Relaxed structures from a DFT study of CH2CO adsorbed on Cu(111)

They can include metastable forms and reference structures, such as a clean host or a free molecule. Learned potentials proposed many of the starting structures, and made any amorphous part.

A slab (C2Cu64H2O), relaxed in rev-vdW-DF2 with the first 32 atoms held:
69
Lattice="10.2041 0 0 -5.102 8.837 0 0 0 22.5" pbc="T T F"
Cu 1.276 0.736 6
Cu 3.826 0.736 6
Cu 6.378 0.736 6
Cu 8.929 0.736 6
Cu 0 2.946 6
Cu 2.551 2.946 6
Cu 5.102 2.946 6
Cu 7.653 2.946 6
Cu -1.276 5.155 6
Cu 1.275 5.155 6
Cu 3.826 5.155 6
Cu 6.378 5.155 6
Cu -2.551 7.364 6
Cu 0 7.364 6
Cu 2.551 7.364 6
Cu 5.102 7.364 6
Cu 0 0 8.083
Cu 2.551 0 8.083
Cu 5.102 0 8.083
Cu 7.653 0 8.083
Cu -1.276 2.209 8.083
Cu 1.275 2.209 8.083
Cu 3.826 2.209 8.083
Cu 6.378 2.209 8.083
Cu -2.551 4.418 8.083
Cu 0 4.418 8.083
Cu 2.551 4.418 8.083
Cu 5.102 4.418 8.083
Cu -3.827 6.628 8.083
Cu -1.276 6.628 8.083
Cu 1.276 6.628 8.083
Cu 3.826 6.628 8.083
Cu -0.043 1.493 10.134
Cu 2.52 1.484 10.141
Cu 5.074 1.487 10.148
Cu 7.619 1.491 10.139
Cu 1.238 3.697 10.137
Cu 3.798 3.701 10.147
Cu 6.351 3.7 10.146
Cu 2.521 5.915 10.135
Cu 5.076 5.912 10.139
Cu 3.786 8.122 10.138
Cu -1.313 3.721 10.166
Cu -2.562 5.917 10.205
Cu -0.043 5.911 10.166
Cu -3.843 8.107 10.161
Cu -1.303 8.108 10.173
Cu 1.227 8.114 10.164
Cu 1.212 0.791 12.186
Cu 3.793 0.804 12.183
Cu 6.34 0.765 12.204
Cu 8.876 0.757 12.204
Cu -0.035 2.938 12.194
Cu 2.518 2.967 12.202
Cu 5.065 2.97 12.216
Cu 7.6 2.951 12.201
Cu 1.291 5.156 12.155
Cu 3.794 5.175 12.209
Cu 6.308 5.157 12.185
Cu 2.519 7.389 12.207
Cu 5.027 7.386 12.19
Cu -1.283 5.091 12.318
Cu 0.009 7.385 12.294
Cu -2.666 7.453 12.256
C -0.999 6.637 13.864
O -2.036 7.32 14.169
H 0.353 5.053 14.432
C -0.693 5.367 14.393
H -1.358 4.951 15.16

A slab (C2Cu64H2O), relaxed in rev-vdW-DF2 with the first 32 atoms held:
69
Lattice="10.2041 0 0 -5.102 8.837 0 0 0 22.5" pbc="T T F"
Cu 1.276 0.736 6
Cu 3.826 0.736 6
Cu 6.378 0.736 6
Cu 8.929 0.736 6
Cu 0 2.946 6
Cu 2.551 2.946 6
Cu 5.102 2.946 6
Cu 7.653 2.946 6
Cu -1.276 5.155 6
Cu 1.275 5.155 6
Cu 3.826 5.155 6
Cu 6.378 5.155 6
Cu -2.551 7.364 6
Cu 0 7.364 6
Cu 2.551 7.364 6
Cu 5.102 7.364 6
Cu 0 0 8.083
Cu 2.551 0 8.083
Cu 5.102 0 8.083
Cu 7.653 0 8.083
Cu -1.276 2.209 8.083
Cu 1.275 2.209 8.083
Cu 3.826 2.209 8.083
Cu 6.378 2.209 8.083
Cu -2.551 4.418 8.083
Cu 0 4.418 8.083
Cu 2.551 4.418 8.083
Cu 5.102 4.418 8.083
Cu -3.827 6.628 8.083
Cu -1.276 6.628 8.083
Cu 1.276 6.628 8.083
Cu 3.826 6.628 8.083
Cu 2.519 1.493 10.142
Cu 5.068 1.493 10.148
Cu 7.618 1.493 10.143
Cu 3.793 3.703 10.142
Cu 6.343 3.704 10.141
Cu -2.588 5.91 10.14
Cu -0.034 5.911 10.143
Cu 2.521 5.911 10.141
Cu 5.068 5.91 10.148
Cu -3.862 8.118 10.14
Cu -1.31 8.12 10.148
Cu 3.795 8.117 10.141
Cu -0.035 1.511 10.174
Cu -1.293 3.691 10.177
Cu 1.224 3.692 10.177
Cu 1.242 8.12 10.15
Cu 1.249 0.743 12.181
Cu 8.873 0.743 12.18
Cu 3.788 0.759 12.211
Cu 6.333 0.76 12.213
Cu 2.53 2.968 12.191
Cu 5.061 2.971 12.213
Cu 7.591 2.967 12.189
Cu -1.325 5.197 12.185
Cu 1.243 5.197 12.181
Cu 3.787 5.179 12.21
Cu 6.336 5.179 12.208
Cu -2.593 7.387 12.212
Cu -0.042 7.392 12.211
Cu 2.511 7.388 12.213
Cu 5.062 7.386 12.208
Cu -0.041 2.966 12.38
C -0.082 2.697 14.629
H 0.763 2.019 14.784
H -1.077 2.266 14.779
C 0.083 3.932 15.133
O 0.229 5.024 15.487

A slab (C2Cu64H2O), relaxed in rev-vdW-DF2 with the first 32 atoms held:
69
Lattice="10.2041 0 0 -5.102 8.837 0 0 0 22.5" pbc="T T F"
Cu 1.276 0.736 6
Cu 3.826 0.736 6
Cu 6.378 0.736 6
Cu 8.929 0.736 6
Cu 0 2.946 6
Cu 2.551 2.946 6
Cu 5.102 2.946 6
Cu 7.653 2.946 6
Cu -1.276 5.155 6
Cu 1.275 5.155 6
Cu 3.826 5.155 6
Cu 6.378 5.155 6
Cu -2.551 7.364 6
Cu 0 7.364 6
Cu 2.551 7.364 6
Cu 5.102 7.364 6
Cu 0 0 8.083
Cu 2.551 0 8.083
Cu 5.102 0 8.083
Cu 7.653 0 8.083
Cu -1.276 2.209 8.083
Cu 1.275 2.209 8.083
Cu 3.826 2.209 8.083
Cu 6.378 2.209 8.083
Cu -2.551 4.418 8.083
Cu 0 4.418 8.083
Cu 2.551 4.418 8.083
Cu 5.102 4.418 8.083
Cu -3.827 6.628 8.083
Cu -1.276 6.628 8.083
Cu 1.276 6.628 8.083
Cu 3.826 6.628 8.083
Cu 2.518 1.487 10.134
Cu 5.069 1.485 10.135
Cu -1.304 3.701 10.142
Cu 1.248 3.703 10.141
Cu 3.793 3.698 10.133
Cu 6.342 3.702 10.135
Cu -2.58 5.914 10.145
Cu -0.024 5.912 10.147
Cu 2.519 5.922 10.15
Cu 5.069 5.923 10.149
Cu -1.306 8.121 10.141
Cu -0.044 1.485 10.169
Cu 7.632 1.483 10.155
Cu -3.883 8.107 10.183
Cu 1.27 8.112 10.166
Cu 3.803 8.117 10.205
Cu 1.266 0.779 12.184
Cu 3.785 0.76 12.21
Cu 6.299 0.777 12.181
Cu 8.877 0.861 12.249
Cu -0.024 3.005 12.198
Cu 2.509 2.963 12.204
Cu 5.058 2.965 12.191
Cu 7.604 3.007 12.189
Cu 3.775 5.122 12.153
Cu -1.306 5.187 12.211
Cu 1.229 5.173 12.21
Cu 6.36 5.16 12.19
Cu -2.568 7.388 12.202
Cu -0.043 7.387 12.203
Cu 2.486 7.346 12.304
Cu 5.121 7.328 12.329
C 3.635 7.836 13.876
O 8.684 0.246 14.156
H 4.321 5.869 14.436
C 4.572 6.932 14.409
H 5.267 7.293 15.178

A slab (C2Cu64H2O), relaxed in rev-vdW-DF2 with the first 32 atoms held:
69
Lattice="10.2041 0 0 -5.102 8.837 0 0 0 22.5" pbc="T T F"
Cu 1.276 0.736 6
Cu 3.826 0.736 6
Cu 6.378 0.736 6
Cu 8.929 0.736 6
Cu 0 2.946 6
Cu 2.551 2.946 6
Cu 5.102 2.946 6
Cu 7.653 2.946 6
Cu -1.276 5.155 6
Cu 1.275 5.155 6
Cu 3.826 5.155 6
Cu 6.378 5.155 6
Cu -2.551 7.364 6
Cu 0 7.364 6
Cu 2.551 7.364 6
Cu 5.102 7.364 6
Cu 0 0 8.083
Cu 2.551 0 8.083
Cu 5.102 0 8.083
Cu 7.653 0 8.083
Cu -1.276 2.209 8.083
Cu 1.275 2.209 8.083
Cu 3.826 2.209 8.083
Cu 6.378 2.209 8.083
Cu -2.551 4.418 8.083
Cu 0 4.418 8.083
Cu 2.551 4.418 8.083
Cu 5.102 4.418 8.083
Cu -3.827 6.628 8.083
Cu -1.276 6.628 8.083
Cu 1.276 6.628 8.083
Cu 3.826 6.628 8.083
Cu 5.07 1.495 10.141
Cu 7.619 1.495 10.142
Cu -1.313 3.701 10.139
Cu 1.243 3.702 10.142
Cu 3.796 3.702 10.143
Cu 6.343 3.701 10.148
Cu -2.587 5.909 10.14
Cu -0.034 5.91 10.148
Cu 5.07 5.908 10.142
Cu -1.308 8.12 10.141
Cu 1.243 8.121 10.148
Cu 3.792 8.121 10.143
Cu -0.017 1.482 10.178
Cu 2.5 1.484 10.176
Cu 2.518 5.911 10.15
Cu -3.861 8.14 10.175
Cu 3.807 0.759 12.185
Cu 6.337 0.762 12.213
Cu 8.868 0.758 12.191
Cu -0.049 2.992 12.179
Cu 2.517 2.987 12.189
Cu 5.062 2.97 12.21
Cu 7.611 2.97 12.206
Cu -1.318 5.179 12.21
Cu 1.235 5.183 12.211
Cu 3.787 5.179 12.215
Cu 6.337 5.178 12.209
Cu -2.577 7.37 12.181
Cu -0.037 7.387 12.21
Cu 2.507 7.388 12.213
Cu 5.048 7.373 12.184
Cu 1.237 0.758 12.38
C 1.351 0.523 14.632
H 2.43 0.424 14.787
H -4.344 8.452 14.788
C 0.807 1.646 15.131
O 0.323 2.638 15.477

A slab (C2Cu64H2O), relaxed in rev-vdW-DF2 with the first 32 atoms held:
69
Lattice="10.2041 0 0 -5.102 8.837 0 0 0 22.5" pbc="T T F"
Cu 1.276 0.736 6
Cu 3.826 0.736 6
Cu 6.378 0.736 6
Cu 8.929 0.736 6
Cu 0 2.946 6
Cu 2.551 2.946 6
Cu 5.102 2.946 6
Cu 7.653 2.946 6
Cu -1.276 5.155 6
Cu 1.275 5.155 6
Cu 3.826 5.155 6
Cu 6.378 5.155 6
Cu -2.551 7.364 6
Cu 0 7.364 6
Cu 2.551 7.364 6
Cu 5.102 7.364 6
Cu 0 0 8.083
Cu 2.551 0 8.083
Cu 5.102 0 8.083
Cu 7.653 0 8.083
Cu -1.276 2.209 8.083
Cu 1.275 2.209 8.083
Cu 3.826 2.209 8.083
Cu 6.378 2.209 8.083
Cu -2.551 4.418 8.083
Cu 0 4.418 8.083
Cu 2.551 4.418 8.083
Cu 5.102 4.418 8.083
Cu -3.827 6.628 8.083
Cu -1.276 6.628 8.083
Cu 1.276 6.628 8.083
Cu 3.826 6.628 8.083
Cu 5.075 1.488 10.144
Cu 7.627 1.49 10.146
Cu -1.293 3.695 10.146
Cu 6.354 3.705 10.136
Cu -2.582 5.914 10.133
Cu -0.018 5.899 10.149
Cu 5.065 5.914 10.136
Cu -3.861 8.123 10.137
Cu -1.305 8.115 10.142
Cu 1.245 8.112 10.147
Cu 3.796 8.118 10.14
Cu -0.033 1.516 10.182
Cu 2.521 1.51 10.171
Cu 1.241 3.694 10.204
Cu 3.785 3.7 10.158
Cu 2.503 5.9 10.171
Cu 1.24 0.725 12.183
Cu 3.814 0.728 12.196
Cu 6.346 0.746 12.213
Cu 8.877 0.738 12.205
Cu 5.106 2.961 12.189
Cu 7.593 2.955 12.191
Cu -1.354 5.214 12.153
Cu 3.824 5.205 12.183
Cu 6.338 5.184 12.193
Cu -2.594 7.391 12.207
Cu -0.035 7.391 12.206
Cu 2.516 7.394 12.21
Cu 5.065 7.39 12.21
Cu -0.116 2.944 12.314
Cu 2.609 2.933 12.256
Cu 1.216 5.215 12.298
C 1.046 3.973 13.869
O 2.157 3.417 14.169
C -0.207 3.601 14.391
H -1.005 4.348 14.425
H -0.24 2.813 15.154
